Relaxed point defects in CaCoRuSi2 (P4/nmm)

Each is one defect in a periodic cell, named by the atoms that it adds and removes. Nearby atoms may have rearranged, and its site needn't be the most stable one. Unless it was free, the lattice is the bulk crystal's, which may come from another functional.

One Ca vacancy (Ca15Co16Ru16Si32), relaxed in r2SCAN:
79
Lattice="-4.0471 0.0173 9.7619 4.0124 8.0768 9.7619 -4.0817 8.1115 -9.7619" pbc="T T T"
Ru -3.065 7.112 -4.877
Ru -5.08 9.128 -4.878
Ru -3.084 11.126 -4.877
Si -3.056 5.087 -3.697
Si -3.076 9.119 -3.665
Ca -1.026 3.044 -2.372
Ca -5.085 7.104 -2.369
Ca -1.045 7.09 -2.365
Ca -1.062 11.132 -2.366
Si -3.056 5.07 -1.072
Si -3.079 9.119 -1.057
Co -1.003 1.012 0
Co -3.046 3.045 0.005
Co -5.081 5.086 0.007
Co -1.03 5.062 0.007
Co -7.119 7.124 0.003
Co -3.07 7.093 0.011
Co -5.112 9.134 0.006
Co -1.049 9.11 0.008
Co -3.088 11.144 0.013
Co -1.067 13.16 0.007
Si -1.016 3.03 1.081
Si -5.101 7.115 1.086
Si -1.044 7.087 1.086
Si -5.117 11.145 1.092
Si -1.061 11.135 1.086
Si -1.071 15.189 1.086
Ca -3.056 5.071 2.369
Ca -3.081 9.119 2.371
Ca -3.091 13.166 2.371
Si -1.007 3.021 3.669
Si -5.108 7.123 3.672
Si -1.044 7.086 3.695
Si -5.127 11.131 3.672
Si -1.061 11.134 3.697
Si -1.057 15.201 3.669
Ru -3.04 3.05 4.871
Ru -5.079 5.088 4.871
Ru -1.034 5.054 4.87
Ru -3.074 7.095 4.874
Ru 0.982 7.074 4.883
Ru -5.115 9.127 4.888
Ru -1.055 9.109 4.887
Ru -3.092 11.143 4.874
Ru 0.966 11.13 4.884
Ru -5.116 13.166 4.871
Ru -1.068 13.166 4.871
Ru -3.091 15.189 4.87
Si -3.025 1.025 6.062
Si 0.99 5.04 6.065
Si -3.056 5.07 6.066
Si -3.089 9.12 6.069
Si 0.975 9.101 6.07
Si -3.092 13.168 6.063
Ca -1.021 3.04 7.394
Ca -1.045 7.086 7.392
Ca 3.004 7.066 7.388
Ca -1.062 11.137 7.392
Si -3.038 1.024 8.691
Si -3.055 5.065 8.692
Si 0.991 5.054 8.689
Si -3.073 9.118 8.688
Si 0.98 9.1 8.691
Si -3.091 13.171 8.692
Co -3.045 3.035 9.765
Co -1.033 5.061 9.769
Co -3.068 7.091 9.767
Co 0.983 7.077 9.768
Co -1.047 9.112 9.765
Co -3.084 11.144 9.768
Si -1.043 7.088 10.843
Si -1.06 11.135 10.844
Ca -3.056 5.064 12.134
Ca -3.074 9.118 12.137
Ca 0.981 9.101 12.135
Ca -3.091 13.173 12.134
Si -1.041 7.086 13.456
Si -1.058 11.134 13.454
Ru -1.047 9.111 14.645

One Co vacancy (Ca16Co15Ru16Si32, net moment 0.9 μB), relaxed in r2SCAN:
79
Lattice="-4.0471 0.0173 9.7619 4.0124 8.0768 9.7619 -4.0817 8.1115 -9.7619" pbc="T T T"
Ru -3.072 7.103 -4.883
Ru -5.102 9.127 -4.866
Ru -3.088 11.135 -4.882
Si -3.057 5.075 -3.7
Si -3.087 9.118 -3.673
Ca -1.022 3.035 -2.37
Ca -1.049 7.098 -2.371
Ca -1.066 11.124 -2.368
Ca -5.093 7.11 -2.335
Si -3.04 5.047 -1.103
Si -3.07 9.122 -0.94
Co -1.033 5.065 -0.001
Co -3.017 7.043 0
Co -1.033 9.109 0.027
Co -3.041 11.187 0
Co -1.068 13.158 -0.001
Si -5.096 7.103 0.937
Si -5.107 11.155 0.938
Si -1.052 3.056 1.101
Si -1.018 7.072 1.1
Si -1.046 11.151 1.091
Si -1.095 15.165 1.093
Ca -7.117 9.135 2.334
Ca -3.088 9.119 2.333
Ca -3.069 5.077 2.369
Ca -3.103 13.161 2.366
Si -1.03 3.033 3.692
Si -5.097 7.123 3.678
Si -1.038 7.091 3.688
Si -5.114 11.132 3.678
Si -1.057 11.13 3.686
Si -1.083 15.186 3.691
Ru -3.046 3.049 4.897
Ru -5.082 5.092 4.864
Ru -1.034 5.064 4.875
Ru -3.069 7.105 4.863
Ru 0.985 7.08 4.881
Ru -5.111 9.127 4.887
Ru -1.051 9.111 4.882
Ru -3.087 11.134 4.865
Ru 0.967 11.125 4.88
Ru -5.116 13.163 4.864
Ru -1.071 13.156 4.875
Ru -3.098 15.19 4.897
Si -3.027 1.026 6.097
Si -3.059 5.084 6.062
Si 0.991 5.052 6.063
Si -3.081 9.119 6.069
Si 0.975 9.103 6.073
Si -3.095 13.155 6.064
Ca -1.026 3.034 7.427
Ca -1.042 7.096 7.382
Ca 3.007 7.075 7.395
Ca -1.062 11.125 7.382
Si -3.074 5.098 8.658
Si 1.008 5.068 8.668
Si -3.072 9.118 8.682
Si 0.97 9.101 8.684
Si -3.11 13.147 8.668
Si -3.043 1.021 8.82
Co -1.035 5.082 9.731
Co -1.067 13.141 9.732
Co -3.102 3.099 9.76
Co -3.063 7.098 9.761
Co 0.978 7.078 9.761
Co -1.051 9.112 9.76
Co 2.979 9.096 9.788
Co -3.083 11.138 9.762
Co 0.958 11.122 9.761
Co -3.149 15.143 9.761
Si -1.043 7.091 10.839
Si -1.061 11.131 10.84
Ca -3.047 5.067 12.131
Ca -3.062 9.12 12.14
Ca 0.964 9.1 12.14
Ca -3.083 13.169 12.128
Si -1.036 7.089 13.46
Si -1.054 11.132 13.46
Ru -1.04 9.11 14.661

One Ru vacancy (Ca16Co16Ru15Si32), relaxed in r2SCAN:
79
Lattice="-4.0471 0.0173 9.7619 4.0124 8.0768 9.7619 -4.0817 8.1115 -9.7619" pbc="T T T"
Ru -3.04 7.119 -4.881
Ru -5.091 9.128 -4.883
Ru -3.064 11.127 -4.881
Si -3.055 5.077 -3.694
Si -3.086 9.122 -3.713
Ca -1.025 3.036 -2.366
Ca -5.097 7.102 -2.364
Ca -1.043 7.089 -2.382
Ca -1.059 11.132 -2.381
Si -3.058 5.075 -1.075
Si -3.068 9.119 -1.083
Co -1.013 1.017 0
Co -3.049 3.047 0.001
Co -5.081 5.088 0.005
Co -1.032 5.066 -0.002
Co -7.11 7.113 0.003
Co -3.067 7.1 0
Co -5.09 9.127 0.003
Co -1.051 9.113 -0.007
Co -3.083 11.137 0.001
Co -1.066 13.157 -0.002
Si -1.024 3.041 1.075
Si -5.088 7.112 1.085
Si -1.045 7.091 1.074
Si -5.106 11.143 1.084
Si -1.062 11.132 1.075
Si -1.075 15.181 1.074
Ca -3.052 5.064 2.361
Ca -7.114 9.135 2.383
Ca -3.075 9.119 2.383
Ca -3.088 13.173 2.363
Si -1.021 3.035 3.689
Si -5.085 7.091 3.713
Si -1.045 7.091 3.69
Si -1.066 11.128 3.694
Si -5.111 11.164 3.708
Si -1.072 15.184 3.693
Ru -3.046 3.049 4.881
Ru -5.078 5.086 4.884
Ru -1.033 5.063 4.88
Ru -3.083 7.111 4.884
Ru 0.981 7.079 4.88
Ru -1.057 9.109 4.882
Ru -3.111 11.117 4.881
Ru 0.963 11.126 4.881
Ru -5.117 13.17 4.88
Ru -1.07 13.156 4.88
Si -3.036 1.025 6.067
Si -3.059 5.073 6.075
Si 0.993 5.054 6.072
Si -3.061 9.116 6.053
Si 0.97 9.103 6.068
Si -3.097 13.162 6.068
Ca -1.032 3.042 7.402
Ca -1.035 7.08 7.403
Ca 3.006 7.074 7.396
Ca -1.052 11.142 7.4
Si -3.034 1.024 8.688
Si -3.053 5.071 8.687
Si 0.991 5.051 8.687
Si -3.081 9.118 8.679
Si 0.974 9.101 8.688
Si -3.089 13.164 8.686
Co -3.047 3.044 9.765
Co -1.031 5.058 9.768
Co -3.07 7.097 9.76
Co 0.981 7.078 9.763
Co -1.056 9.113 9.757
Co -3.085 11.139 9.761
Si -1.045 7.09 10.838
Si -1.062 11.135 10.839
Ca -3.06 5.081 12.121
Ca -3.072 9.119 12.129
Ca 0.967 9.101 12.128
Ca -3.095 13.157 12.126
Si -1.041 7.086 13.455
Si -1.059 11.135 13.458
Ru 0.982 7.078 14.643
Ru -1.051 9.11 14.645

One Si vacancy (Ca16Co16Ru16Si31, net moment 0.3 μB), relaxed in r2SCAN:
79
Lattice="-4.0471 0.0173 9.7619 4.0124 8.0768 9.7619 -4.0817 8.1115 -9.7619" pbc="T T T"
Ru -3.066 7.088 -4.89
Si -3.074 9.122 -3.78
Si -3.057 5.063 -3.698
Ca -1.028 3.036 -2.381
Ca -1.083 11.113 -2.355
Ca -5.065 7.13 -2.348
Ca -1.065 7.11 -2.349
Si -3.059 5.027 -1.085
Co -1.022 5.051 -0.018
Co -1.056 13.173 -0.018
Co -3.084 6.953 0.072
Co -5.238 9.111 0.077
Co -0.919 9.134 0.074
Co -3.061 11.271 0.068
Si -5.111 11.159 1.049
Si -1.029 3.039 1.069
Si -5.114 7.078 1.053
Si -1.038 7.083 1.052
Si -1.034 11.162 1.058
Si -1.08 15.18 1.069
Ca -3.076 9.118 2.337
Ca -3.057 5.068 2.362
Ca -7.125 9.136 2.369
Ca -3.09 13.169 2.36
Si -1.028 3.046 3.68
Si -5.085 7.101 3.69
Si -1.046 7.084 3.681
Si -1.06 11.137 3.688
Si -5.102 11.154 3.685
Si -1.079 15.177 3.682
Ru -1.022 1.017 4.866
Ru 0.997 3.041 4.866
Ru -3.049 3.054 4.877
Ru -5.077 5.078 4.88
Ru -1.037 5.063 4.878
Ru -3.065 7.094 4.881
Ru 0.982 7.08 4.866
Ru -5.088 9.128 4.872
Ru -1.05 9.109 4.867
Ru -3.081 11.144 4.879
Ru 0.967 11.122 4.87
Ru -1.071 13.158 4.88
Ru -3.101 15.184 4.876
Si -3.048 1.025 6.054
Si -3.056 5.073 6.078
Si 0.99 5.063 6.061
Si -3.065 9.119 6.065
Si 0.971 9.1 6.06
Si -3.092 13.165 6.078
Ca -1.004 3.017 7.414
Ca -1.039 7.089 7.38
Ca 3.003 7.072 7.38
Ca -1.058 11.131 7.379
Si -3.081 1.019 8.679
Si -3.056 5.071 8.666
Si 0.996 5.093 8.676
Si -3.034 9.123 8.683
Si 0.975 9.1 8.661
Si -3.09 13.167 8.669
Co -3.064 3.056 9.744
Co -1.04 5.077 9.741
Co -3.055 7.085 9.745
Co -3.067 11.153 9.748
Co -1.077 13.139 9.744
Co -3.119 15.179 9.748
Co 0.98 7.09 9.755
Co -1.033 9.111 9.758
Co 2.982 9.094 9.759
Co 0.963 11.108 9.756
Si -1.041 7.088 10.828
Si -1.059 11.134 10.831
Ca -3.057 5.069 12.124
Ca -3.07 9.119 12.121
Ca 0.975 9.101 12.137
Ca -3.09 13.168 12.131
Si -1.041 7.083 13.441
Si -1.058 11.137 13.442
Ru -1.03 5.066 14.638
Ru -1.055 9.11 14.628
